Relaxed structures: amorphous Al91Ta9 oxide

A learned potential made each cell by melting and quenching, and DFT then relaxed it at 0 K.

A cell of the glass, with its volume free (Al35O60Ta3), relaxed in r2SCAN+rVV10:
98
Lattice="10.1459 0 0 0 10.1459 0 0 0 10.1459" pbc="T T T"
O 3.359 8.828 0.139
O 8.003 3.448 0.208
Al 1.12 4.903 0.176
O 4.312 1.599 0.553
O 4.659 6.761 0.645
O 1.597 0.182 0.746
Al 2.89 7.078 0.784
O 5.54 4.178 1
O 6.173 8.895 1.025
O 7.305 6.044 1.188
O 0.293 3.82 1.329
Al 8.805 4.698 1.335
Al 7.67 7.866 1.271
O 9.143 9.059 1.271
Al 3.148 0.609 1.475
O 2.154 5.499 1.51
Al 5.364 2.535 1.644
O 1.425 7.761 1.725
Al 0.641 9.351 1.834
Al 5.604 5.752 1.922
O 6.6 1.247 2.249
O 9.687 1.39 2.421
O 2.467 1.999 2.353
Al 0.828 2.58 2.388
Al 0.964 6.287 2.601
O 9.388 5.922 2.7
Al 5.9 9.576 2.671
O 4.044 9.869 2.76
O 8.325 3.621 2.963
O 7.261 8.238 3.032
O 4.641 3.141 3.094
O 4.261 6.376 3.115
Ta 8.143 1.772 3.417
O 1.297 9.715 3.422
O 6.45 5.131 3.531
Al 3.069 2.881 3.85
Al 8.239 5.308 4.002
O 1.28 3.207 4.05
O 1.518 6.264 4.268
Al 2.908 9.852 4.27
O 8.776 0.009 4.432
Al 5.566 3.92 4.442
O 6.098 9.729 4.483
O 6.458 2.288 4.641
Ta 3.426 6.323 4.717
O 3.593 1.432 4.813
Al 0.294 9.67 4.869
O 3.788 4.36 4.993
O 3.203 8.258 5.025
Ta 7.74 8.461 4.964
O 7.731 6.621 5.138
O 8.926 2.374 5.175
O 9.833 8.054 5.229
O 9.597 4.882 5.298
Al 5.419 0.905 5.46
Al 0.262 3.294 5.504
O 1.621 0.148 5.769
Al 0.265 6.387 5.777
O 4.827 6.805 6.041
O 6.27 4.113 6.188
Al 7.542 2.709 6.297
O 4.295 10.079 6.488
Al 2.819 1.196 6.558
O 1.383 2.621 6.717
O 1.918 6.117 6.724
O 6.586 1.286 6.799
Al 4.004 8.388 6.797
O 7.298 8.838 6.771
O 4.045 2.33 7.25
Al 5.112 3.624 7.387
Al 5.654 6.303 7.544
O 9.783 6.71 7.514
O 8.528 3.131 7.649
O 2.52 8.537 7.765
Al 6.817 10.099 7.911
O 4.376 5.095 7.971
Al 2.663 5.286 8.103
Al 1.158 7.471 8.086
O 5.094 7.79 8.225
O 2.6 1.026 8.518
Al 1.373 2.393 8.471
O 6.99 5.586 8.511
Al 8.598 6.395 8.803
Al 4.547 1.528 8.908
O 5.79 2.944 8.863
O 5.401 10.136 8.94
O 8.108 0.525 8.998
O 1.946 3.964 9.025
O 0.465 8.877 8.99
Al 8.661 2.279 9.142
O 2.025 6.44 9.339
Al 2.09 9.612 9.252
O 0.133 1.843 9.451
O 8.034 7.914 9.513
Al 6.585 4.28 9.737
Al 9.07 9.351 9.653
Al 5.054 8.465 9.873
O 9.622 5.599 10.014

A cell of the glass, with its volume free (Al34O61Ta4), relaxed in r2SCAN+rVV10:
99
Lattice="10.265 0 0 0 10.265 0 0 0 10.265" pbc="T T T"
O 1.612 3.312 0.017
O 9.059 7.039 0.03
Al 8.397 0.295 0.435
O 0.402 0.762 0.352
O 3.77 5.288 0.399
Al 2.824 6.845 0.476
O 1.284 8.491 0.575
Al 8.502 3.069 0.907
O 6.683 0.286 0.96
O 1.378 5.912 1.018
O 3.831 8.145 1.145
Al 5.463 9.12 1.128
O 6.908 5.822 1.177
Al 0.106 7.19 1.2
Al 2.778 9.688 1.212
Ta 5.526 1.84 1.455
Ta 2.52 4.086 1.628
O 3.942 2.87 1.676
O 6.884 3.204 1.705
O 4.449 0.107 1.991
O 9.038 9.806 1.981
O 9.341 2.187 2.123
Al 0.153 0.735 2.192
O 1.792 0.056 2.597
Al 7.105 4.962 2.636
O 9.496 7.247 2.715
O 6.404 8.815 2.736
O 1.564 3.136 2.975
O 3.176 5.262 2.957
Al 8.213 8.512 3.07
O 8.77 4.452 3.166
O 5.73 1.546 3.482
O 2.098 7.861 3.495
Al 5.487 10.059 3.71
Al 9.158 2.803 3.827
O 5.948 4.413 3.905
O 7.404 6.512 3.854
Al 9.246 5.995 4.01
O 0.075 1.292 4.122
Al 2.248 9.484 4.073
O 0.743 5.58 4.233
Ta 2.597 6.343 4.391
Al 6.202 2.798 4.616
O 8.772 9.045 4.629
O 3.925 9.621 4.556
Al 1.47 2.666 4.666
Al 5.971 5.982 4.754
O 4.417 6.724 4.781
O 7.855 2.485 4.903
Al 9.865 10.181 5.226
O 6.215 9.926 5.449
O 0.028 3.287 5.584
O 2.385 4.223 5.583
O 1.306 9.698 5.567
O 2.476 1.738 5.747
O 9.201 5.643 5.851
O 5.133 2.849 6.006
Al 0.665 5.083 6.011
Al 4.715 9.289 6.09
O 1.858 6.673 6.218
O 6.488 5.704 6.4
O 9.023 0.667 6.608
Ta 3.571 3.295 6.827
Al 7.367 10.182 6.827
Al 2.191 0.386 6.858
Al 9.43 2.37 6.936
Al 8.006 5.013 6.948
O 5.014 7.887 7.026
O 3.754 9.984 7.391
O 8.085 3.352 7.494
O 7.579 8.506 7.489
Al 6.5 7.072 7.552
O 6.41 1.024 7.838
Al 1.503 6.865 7.898
O 4.092 4.608 8.005
O 0.777 5.218 7.953
O 3.141 2.014 8.18
O 1.212 0.227 8.257
O 0.333 2.591 8.262
O 8.049 6.213 8.284
O 0.286 8.025 8.27
Al 8.836 7.888 8.682
Al 4.413 8.051 8.682
Al 6.89 2.511 8.761
Al 4.426 0.709 8.915
O 2.852 7.277 8.961
O 5.596 6.756 9.101
Al 0.379 4.064 9.23
O 6.587 4.253 9.327
Al 1.594 1.619 9.42
Al 5.037 5.095 9.451
Al 0.469 9.478 9.481
O 8.933 9.493 9.455
O 5.115 9.38 9.582
O 5.318 2.056 9.8
O 8.156 1.908 9.912
Al 7.887 5.622 10.031
O 2.973 0.556 10.126
O 9.217 4.378 10.245

A cell of the glass, with its volume free (Al35O60Ta3), relaxed in r2SCAN+rVV10:
98
Lattice="10.2995 0 0 0 10.2995 0 0 0 10.2995" pbc="T T T"
O 2.899 4.622 0.014
O 5.797 9.422 0.072
O 4.665 1.647 0.165
O 5.542 4.123 0.34
Al 4.78 0.11 1.043
O 7.972 4.81 0.965
O 3.225 9.58 0.983
Al 8.543 6.491 1.27
O 7.027 7.442 1.302
Al 9.502 10.153 1.356
O 0.917 0.322 1.459
Al 5.088 2.688 1.579
Al 0.607 7.587 1.598
Al 2.505 4.13 1.719
O 9.42 8.469 1.668
O 10.217 5.99 1.768
O 0.896 3.338 1.94
O 6.804 2.451 2.119
O 9.163 1.165 2.489
O 3.802 3.352 2.46
Al 7.443 4.069 2.453
Al 2.283 9.855 2.487
O 4.81 0.906 2.655
Al 0.573 1.764 2.714
Al 6.946 8.032 2.939
O 1.575 8.216 2.855
O 7.111 9.74 2.872
Al 0.251 4.741 3.034
Al 7.494 1.104 3.082
O 6.184 4.962 3.102
O 2.082 5.194 3.13
O 8.885 3.975 3.42
O 8.334 7.012 3.466
O 2.036 1.004 3.592
O 3.464 9.231 3.817
O 5.783 7.433 4.186
Al 4.232 0.418 4.282
O 0.287 2.449 4.452
Al 2.215 8.134 4.538
Al 5.952 5.652 4.613
Al 2.931 5.015 4.689
O 0.017 5.567 4.681
O 7.701 1.794 4.758
Al 9.02 3.035 4.927
Ta 9.135 6.883 5.15
Al 1.77 1.823 5.233
O 0.286 8.258 5.197
O 5.684 10.24 5.29
O 4.626 4.735 5.356
O 2.793 6.67 5.351
O 2.543 3.481 5.537
O 7.394 5.662 5.648
Al 5.95 8.488 5.576
O 3.465 1.219 5.85
O 7.736 8.457 5.81
Al 6.699 1.182 6.103
O 2.576 9.056 6.202
Al 4.197 3.224 6.339
O 0.82 0.685 6.431
O 9 3.677 6.57
Al 0.801 9.123 6.673
O 5.747 2.457 6.764
O 4.972 7.909 6.894
Al 3.182 7.339 7.081
O 9.102 6.48 7.19
Al 7.849 5.05 7.26
Al 3.384 10.221 7.309
O 7.737 0.501 7.382
Al 8.137 9.066 7.388
O 1.374 7.515 7.538
O 1.328 2.99 7.917
O 9.796 8.998 7.902
O 3.311 5.702 7.954
O 4.916 0.278 8.093
Al 0.834 1.32 8.081
O 3.938 3.283 8.205
Al 9.938 3.637 8.154
O 6.304 4.995 8.296
O 7.031 8.419 8.532
Al 2.325 4.28 8.612
O 3.439 8.577 8.57
O 2.047 0.24 8.675
Al 5.177 1.962 8.729
Ta 0.004 6.926 8.696
Al 5.249 8.651 8.732
O 9.666 1.915 8.833
O 8.582 4.479 8.825
O 0.699 5.153 8.756
Al 8.117 1.142 9.017
O 6.903 2.355 9.277
Ta 4.7 5.307 9.333
O 5.045 7.013 9.706
Al 7.196 4.08 9.816
Al 2.356 9.165 9.815
O 8.835 7.203 9.893
O 1.184 7.874 10.207
O 8.402 10.19 10.242
Al 7.419 8.596 10.284

A cell of the glass, with its volume free (Al34O61Ta4), relaxed in r2SCAN+rVV10:
99
Lattice="10.25 0 0 0 10.25 0 0 0 10.25" pbc="T T T"
Ta 8.395 10.224 0.011
O 4.267 0.498 0.071
O 4.088 3.146 0.069
Al 1.392 8.896 0.079
Al 9.42 7.052 0.225
O 9.782 8.821 0.284
Al 2.892 1.636 0.409
O 1.681 4.433 0.39
O 1.479 0.399 0.593
O 9.185 5.145 0.608
Ta 2.439 6.084 0.812
Al 0.15 3.88 0.907
O 2.849 8.175 0.961
Al 5.692 0.752 1.157
O 6.894 9.612 1.168
Al 5.074 3.963 1.281
O 9.209 0.822 1.395
O 8.128 7.194 1.459
O 6.371 5.082 1.56
O 3.995 5.369 1.731
Al 0.601 1.224 1.936
O 5.762 2.4 1.91
O 2.344 2.214 2.001
Al 7.972 5.493 2.194
O 10.129 2.903 2.277
O 5.309 7.735 2.335
Al 3.828 8.708 2.333
O 1.549 6.176 2.414
Al 7.03 8.259 2.403
O 4.651 0.028 2.55
Al 5.292 6.033 2.93
O 7.763 3.875 3.398
O 9.435 5.455 3.425
Al 6.3 2.909 3.535
O 1.05 0.677 3.556
O 7.044 6.427 3.634
O 2.694 8.552 3.666
O 7.808 9.257 3.666
Al 2.197 2.086 3.765
O 5.105 4.204 3.833
Al 0.594 6.448 3.8
Al 9.465 3.362 3.864
O 0.025 8.082 3.959
Al 4.722 0.511 4.264
O 6.311 1.336 4.408
O 1.086 3.304 4.491
Al 1.059 9.45 4.497
O 4.341 6.526 4.561
O 3.567 1.692 4.671
O 8.794 1.967 4.805
Al 8.005 5.435 4.841
Al 7.874 0.474 4.851
Al 8.766 8.384 4.91
Al 3.466 8.021 5.219
O 4.813 9.263 5.223
Al 4.968 5.107 5.349
O 1.237 5.946 5.374
O 9.192 4.214 5.576
O 9.662 9.863 5.589
O 8.689 6.839 5.84
O 6.658 4.795 5.865
O 2.095 9.238 5.88
O 7.504 9.311 6.085
Ta 0.918 4.255 6.178
Al 8.653 2.695 6.523
Al 5.865 9.035 6.593
O 2.479 3.66 6.971
O 3.271 7.422 7.018
O 7.66 1.301 7.06
O 0.104 2.555 7.064
O 4.526 4.988 7.058
O 5.966 7.398 7.122
Al 8.917 9.755 7.331
Al 9.55 6.748 7.382
Al 1.854 8.463 7.385
Al 6.341 4.47 7.604
O 0.086 8.278 7.562
O 0.084 5.21 7.783
O 5.234 10.215 7.808
O 7.949 3.787 7.918
O 5.347 2.91 7.995
Al 4.526 6.597 8.079
Al 6.282 1.383 8.185
Ta 3.594 3.741 8.525
Al 0.506 1.93 8.649
O 9.658 0.516 8.682
O 7.769 8.974 8.681
Al 6.786 7.373 8.771
O 2.428 9.24 8.839
O 6.095 5.671 8.865
O 8.54 6.541 8.877
O 2.259 2.198 9.016
Al 9.073 4.584 9.011
Al 4.201 9.455 9.12
O 3.397 5.558 9.162
O 5.05 7.938 9.337
O 9.897 3.082 9.669
O 6.871 1.244 9.843
O 0.96 7.022 10.054

A cell of the glass, with its volume free (Al35O60Ta3), relaxed in r2SCAN+rVV10:
98
Lattice="10.1547 0 0 0 10.1547 0 0 0 10.1547" pbc="T T T"
Al 9.025 7.685 0.035
Al 0.63 5.358 0.126
Ta 5.609 0.343 0.162
O 7.438 6.916 0.214
Al 0.25 0.259 0.33
O 0.003 3.651 0.308
O 1.635 1.524 0.368
Al 3.266 5.575 0.726
O 7.106 4.148 0.833
Al 5.821 7.163 0.938
O 4.23 4.105 1.029
O 9.315 9.122 1.061
O 9.492 6.014 1.252
O 5.577 8.845 1.3
Al 3 0.954 1.503
Al 7.754 5.55 1.539
Al 0.79 2.684 1.623
O 1.633 5.114 1.626
O 9.805 1.317 1.713
O 7.005 0.571 1.868
O 4.7 1.487 1.913
O 3.388 6.942 1.91
O 2.187 9.666 2.105
Al 8.683 0.115 2.312
O 6.408 6.414 2.439
O 2.425 2.367 2.547
Al 4.006 3.459 2.669
Al 6.256 1.907 2.992
Al 5.966 9.432 2.978
Ta 0.298 5.516 3.095
O 0.891 7.311 3.11
Ta 2.646 8.128 3.131
O 0.292 3.493 3.213
O 8.522 5.463 3.327
O 7.775 2.659 3.489
O 5.534 3.465 3.481
O 4.343 9.025 3.538
O 7.324 8.567 3.634
O 2.995 4.329 3.914
O 8.936 0.407 4.026
Al 7.397 6.786 3.992
O 5.851 0.644 4.206
Al 9.312 2.328 4.291
Al 2.086 2.8 4.381
Al 7.016 3.908 4.606
Al 4.2 0.152 4.791
O 3.057 7.045 4.864
O 3.407 1.72 4.994
O 0.743 1.831 5.008
O 8.973 7.525 4.959
O 2.217 9.411 4.95
O 0.859 5.528 5.069
O 6.626 5.668 5.149
Al 8.402 9.224 5.086
O 8.766 3.625 5.449
Al 2.844 5.332 5.383
Al 1.08 0.315 5.831
Al 10.142 6.787 5.986
O 6.217 3.472 6.14
Al 2.981 8.255 6.223
O 4.508 9.262 6.201
O 2.483 3.707 6.308
O 7.218 8.838 6.414
O 9.667 9.89 6.382
Al 5.748 5.081 6.734
Al 3.404 2.071 6.79
O 4.01 5.667 6.784
O 1.203 7.717 6.816
Al 8.991 4.304 7.008
O 8.91 6.098 7.128
Al 5.914 10.03 7.076
O 2.184 0.674 7.169
O 4.973 1.436 7.229
O 7.357 1.014 7.338
Al 7.67 7.454 7.484
Al 6.393 2.555 7.705
O 6.16 6.625 7.676
Al 8.711 0.028 7.849
O 0.291 3.803 7.932
Al 2.055 3.961 8.065
O 3.242 7.901 8.073
O 8.005 3.444 8.196
Al 4.479 6.673 8.247
O 5.479 4.141 8.379
O 2.924 2.543 8.517
Al 1.511 7.981 8.547
O 8.616 8.525 8.592
O 5.953 9.482 8.827
Al 2.377 0.87 8.951
O 9.451 1.094 9.123
Al 9.359 2.862 9.122
O 2.252 5.194 9.341
O 1.297 9.541 9.301
O 0.424 6.979 9.505
O 6.101 2.048 9.657
O 3.734 0.343 10.035
O 4.647 6.409 9.981
Al 5.698 3.788 10.086

A cell of the glass, with its volume free (Al34O61Ta4), relaxed in r2SCAN+rVV10:
99
Lattice="10.2571 0 0 0 10.2571 0 0 0 10.2571" pbc="T T T"
O 4.434 1.935 0.233
O 3.481 9.966 0.331
Ta 10.029 0.853 0.382
O 2.493 3.296 0.412
O 0.554 9.194 0.35
O 0.417 5.158 0.655
Al 7.794 6.998 0.749
O 5.667 4.324 0.788
O 4.966 7.875 0.822
O 9.979 2.592 0.97
Al 0.657 6.869 0.986
O 1.665 0.949 1.078
Al 7.393 0.265 1.258
Al 4.096 3.573 1.284
Al 1.027 3.695 1.288
O 7.424 8.508 1.51
O 7.347 2.216 1.639
Al 3.809 6.724 1.55
O 2.223 7.599 1.58
Al 4.305 0.851 1.743
Al 1.995 9.425 1.74
O 7.83 5.587 1.778
O 5.802 0.009 1.948
Al 7.035 3.956 1.885
O 9.013 0.391 2.018
O 3.506 5.073 2.224
Al 5.823 8.505 2.356
O 10.114 6.811 2.634
O 4.374 2.401 2.68
O 3.318 10.079 2.854
Al 8.615 1.963 2.953
O 1.241 3.906 3.018
O 4.583 7.412 3.113
O 8.859 3.745 3.247
Al 8.955 5.545 3.228
O 6.251 4.04 3.499
O 0.968 9.257 3.452
Al 2.499 4.9 3.676
O 10.19 1.749 3.867
Al 0.729 7.546 3.992
O 7.288 1.544 4.132
Al 5.569 2.458 4.081
O 6.509 8.793 4.121
O 2.279 6.604 4.263
Al 0.091 3.48 4.384
O 7.75 6.167 4.414
Al 0.693 0.382 4.61
Al 3.562 10.161 4.588
Al 3.922 7.138 4.746
O 5.004 0.836 4.828
O 10.1 5.232 4.829
Al 6.627 0.128 4.872
Al 6.459 4.772 5.115
O 2.777 4.049 5.151
Al 6.721 7.4 5.153
O 5.343 6.257 5.361
O 9.872 7.749 5.372
O 2.193 0.371 5.549
O 3.704 8.666 5.612
O 5.453 3.345 5.69
Al 8.967 6.058 5.988
O 9.925 0.321 6.111
O 0.546 2.947 6.129
O 7.84 4.572 6.317
O 7.277 9.947 6.415
O 7.525 7.274 6.66
Al 9.819 8.925 6.652
Ta 2.094 4.067 6.947
Al 2.762 9.32 7.103
Al 10.077 1.749 7.228
O 2.751 5.816 7.161
Al 5.022 3.005 7.338
O 1.114 8.777 7.54
O 8.39 2.082 7.673
O 9.543 6.318 7.722
O 5.797 1.567 7.891
O 3.347 2.999 7.912
Al 7.741 3.776 7.899
Ta 7.17 0.405 8.136
O 3.134 0.461 8.13
O 5.964 4.197 8.236
O 8.941 8.864 8.227
Al 8.075 7.219 8.304
O 3.629 8.197 8.347
O 0.875 4.209 8.352
Al 2.899 6.627 8.69
O 0.61 1.334 8.839
Al 0.264 8.267 9.075
O 6.093 9.448 9.06
Al 10.012 5.275 9.202
O 8.482 4.438 9.277
O 1.346 6.903 9.447
O 6.848 6.654 9.485
Al 5.656 5.305 9.582
Ta 2.773 1.443 9.657
Al 4.582 8.864 9.677
O 8.19 0.544 9.893
O 3.981 5.883 9.858
O 9.316 7.141 10.114
